Relaxed structures from a DFT study of NO adsorbed on bare InP(110)

They can include metastable forms and reference structures, such as a clean host or a free molecule. Learned potentials proposed many of the starting structures, and made any amorphous part.

A slab (In30NOP30, net moment 1 μB), relaxed in r2SCAN+rVV10 with the first 24 atoms held:
62
Lattice="12.4857 0 0 0 11.7716 0 0 0 26" pbc="T T F"
P 2.082 1.655 5
P 6.243 1.657 5.001
P 10.404 1.655 5
P 2.081 7.543 5.002
P 6.243 7.545 5.001
P 10.405 7.543 5.002
In 0 0.414 5.651
In 4.163 0.413 5.651
In 8.323 0.413 5.651
In 0 6.3 5.651
In 4.162 6.301 5.651
In 8.323 6.301 5.651
In 2.083 2.927 7.23
In 6.243 2.928 7.231
In 10.403 2.927 7.23
In 2.08 8.813 7.234
In 6.243 8.815 7.232
In 10.406 8.813 7.234
P 0 4.403 7.308
P 4.162 4.407 7.311
P 8.323 4.407 7.311
P 0 10.293 7.313
P 4.161 10.292 7.313
P 8.325 10.292 7.313
P 2.084 7.351 9.341
In 4.178 0.001 9.404
In 12.45 0.06 9.359
P 2.088 1.5 9.391
P 6.256 1.494 9.386
P 10.369 1.526 9.388
In 4.198 5.896 9.398
In 8.331 5.887 9.402
In 12.461 5.881 9.404
P 6.257 7.398 9.399
P 10.404 7.395 9.396
In 8.323 11.743 9.417
In 2.031 9.016 11.244
P 4.162 4.401 11.448
P 12.405 10.36 11.439
In 2.072 2.932 11.543
In 6.245 2.92 11.53
In 10.418 2.943 11.546
P 0.01 4.427 11.482
P 8.328 4.41 11.488
P 8.318 10.243 11.501
P 4.19 10.276 11.509
In 6.241 8.727 11.61
In 10.416 8.751 11.594
O 1.518 7.74 12.87
In 4.149 0.432 13.143
In 8.323 0.403 13.122
In 12.479 0.452 13.134
In 8.392 6.276 13.19
In 4.387 5.95 13.421
In 0.039 6.108 13.413
N 2.617 7.394 13.67
P 2.077 1.68 13.789
P 6.245 1.659 13.768
P 10.388 1.671 13.78
P 10.462 7.516 13.837
P 6.307 7.495 13.86
P 2.232 6.237 14.857

A slab (In30NOP30, net moment 1 μB), relaxed in r2SCAN+rVV10 with the first 24 atoms held:
62
Lattice="12.4857 0 0 0 11.7716 0 0 0 26" pbc="T T F"
P 2.082 1.655 5
P 6.243 1.657 5.001
P 10.404 1.655 5
P 2.081 7.543 5.002
P 6.243 7.545 5.001
P 10.405 7.543 5.002
In 0 0.414 5.651
In 4.163 0.413 5.651
In 8.323 0.413 5.651
In 0 6.3 5.651
In 4.162 6.301 5.651
In 8.323 6.301 5.651
In 2.083 2.927 7.23
In 6.243 2.928 7.231
In 10.403 2.927 7.23
In 2.08 8.813 7.234
In 6.243 8.815 7.232
In 10.406 8.813 7.234
P 0 4.403 7.308
P 4.162 4.407 7.311
P 8.323 4.407 7.311
P 0 10.293 7.313
P 4.161 10.292 7.313
P 8.325 10.292 7.313
In 0 0.017 9.392
In 4.163 0.02 9.388
In 8.325 0.015 9.392
P 2.08 1.517 9.392
P 6.245 1.514 9.393
P 10.406 1.516 9.394
In 4.171 5.89 9.39
In 8.321 5.883 9.399
In 12.475 5.89 9.386
P 2.079 7.373 9.372
P 6.247 7.391 9.39
P 10.399 7.391 9.392
P 4.163 10.297 11.448
P 0.002 4.413 11.473
P 4.165 4.4 11.471
P 8.316 4.391 11.482
In 2.086 8.828 11.486
In 6.242 8.824 11.536
In 10.403 8.824 11.538
P 0.002 10.294 11.469
P 8.323 10.299 11.471
In 2.08 2.921 11.562
In 6.233 2.894 11.58
In 10.408 2.921 11.565
In 4.225 6.297 13.118
In 8.331 6.298 13.123
In 12.444 6.312 13.123
In 4.13 0.326 13.222
In 0.02 0.398 13.156
In 8.319 0.41 13.151
P 2.099 7.517 13.701
P 6.223 1.618 13.803
P 10.411 1.64 13.788
P 2.08 1.672 13.78
P 6.267 7.565 13.783
P 10.393 7.569 13.787
N 2.28 9.819 14.901
O 3.379 10.232 14.949

A slab (In30NOP30, net moment 1 μB), relaxed in r2SCAN+rVV10 with the first 24 atoms held:
62
Lattice="12.4857 0 0 0 11.7716 0 0 0 26" pbc="T T F"
P 2.082 1.655 5
P 6.243 1.657 5.001
P 10.404 1.655 5
P 2.081 7.543 5.002
P 6.243 7.545 5.001
P 10.405 7.543 5.002
In 0 0.414 5.651
In 4.163 0.413 5.651
In 8.323 0.413 5.651
In 0 6.3 5.651
In 4.162 6.301 5.651
In 8.323 6.301 5.651
In 2.083 2.927 7.23
In 6.243 2.928 7.231
In 10.403 2.927 7.23
In 2.08 8.813 7.234
In 6.243 8.815 7.232
In 10.406 8.813 7.234
P 0 4.403 7.308
P 4.162 4.407 7.311
P 8.323 4.407 7.311
P 0 10.293 7.313
P 4.161 10.292 7.313
P 8.325 10.292 7.313
In 4.162 0.005 9.401
P 2.085 1.51 9.387
P 6.24 1.51 9.388
P 10.405 1.469 9.351
In 0.018 5.903 9.385
In 4.161 5.885 9.401
In 8.305 5.906 9.387
P 2.091 7.404 9.399
P 6.23 7.405 9.398
P 10.405 7.374 9.377
In 0.023 11.77 9.403
In 8.302 11.77 9.402
In 10.406 3.042 11.346
P 0.026 4.429 11.485
P 4.162 4.385 11.475
P 8.299 4.429 11.485
In 10.406 8.8 11.519
P 4.162 10.318 11.5
P 8.338 10.289 11.468
P 12.471 10.291 11.469
In 2.076 2.896 11.561
In 6.249 2.896 11.561
In 2.08 8.832 11.558
In 6.243 8.832 11.558
N 10.401 1.512 12.91
In 0 6.33 13.143
In 4.162 6.292 13.121
In 8.324 6.33 13.143
In 4.161 0.447 13.181
In 8.411 0.288 13.286
In 12.395 0.289 13.289
P 2.015 1.656 13.788
P 6.307 1.655 13.789
P 2.093 7.55 13.784
P 6.231 7.55 13.784
P 10.405 7.571 13.779
O 10.401 2.102 14.285
P 10.403 0.569 14.985

A slab (In30NOP30, net moment 1 μB), relaxed in r2SCAN+rVV10 with the first 24 atoms held:
62
Lattice="12.4857 0 0 0 11.7716 0 0 0 26" pbc="T T F"
P 2.082 1.655 5
P 6.243 1.657 5.001
P 10.404 1.655 5
P 2.081 7.543 5.002
P 6.243 7.545 5.001
P 10.405 7.543 5.002
In 0 0.414 5.651
In 4.163 0.413 5.651
In 8.323 0.413 5.651
In 0 6.3 5.651
In 4.162 6.301 5.651
In 8.323 6.301 5.651
In 2.083 2.927 7.23
In 6.243 2.928 7.231
In 10.403 2.927 7.23
In 2.08 8.813 7.234
In 6.243 8.815 7.232
In 10.406 8.813 7.234
P 0 4.403 7.308
P 4.162 4.407 7.311
P 8.323 4.407 7.311
P 0 10.293 7.313
P 4.161 10.292 7.313
P 8.325 10.292 7.313
In 0 0.018 9.389
In 4.162 0.029 9.375
In 8.324 0.017 9.389
P 2.079 1.52 9.394
P 6.245 1.519 9.394
P 10.404 1.518 9.395
In 0.001 5.883 9.393
In 4.162 5.885 9.397
In 8.323 5.886 9.396
P 2.079 7.382 9.386
P 6.244 7.384 9.384
P 10.406 7.385 9.39
P 4.162 10.294 11.413
P 0.012 4.404 11.484
P 4.162 4.407 11.49
P 8.312 4.405 11.485
In 2.086 8.823 11.523
In 6.237 8.823 11.522
In 10.405 8.817 11.536
P -0.001 10.294 11.463
P 8.325 10.293 11.463
In 2.092 2.908 11.576
In 6.233 2.909 11.575
In 10.404 2.937 11.557
In -0.001 0.409 13.133
In 8.326 0.409 13.133
In 4.161 6.322 13.131
In 8.326 6.317 13.127
In 12.483 6.315 13.126
In 4.163 0.296 13.203
P 2.093 1.618 13.793
P 6.233 1.619 13.793
P 10.405 1.653 13.781
P 2.08 7.57 13.77
P 6.242 7.571 13.769
P 10.405 7.56 13.778
N 4.168 10.135 14.963
O 4.177 10.277 16.098
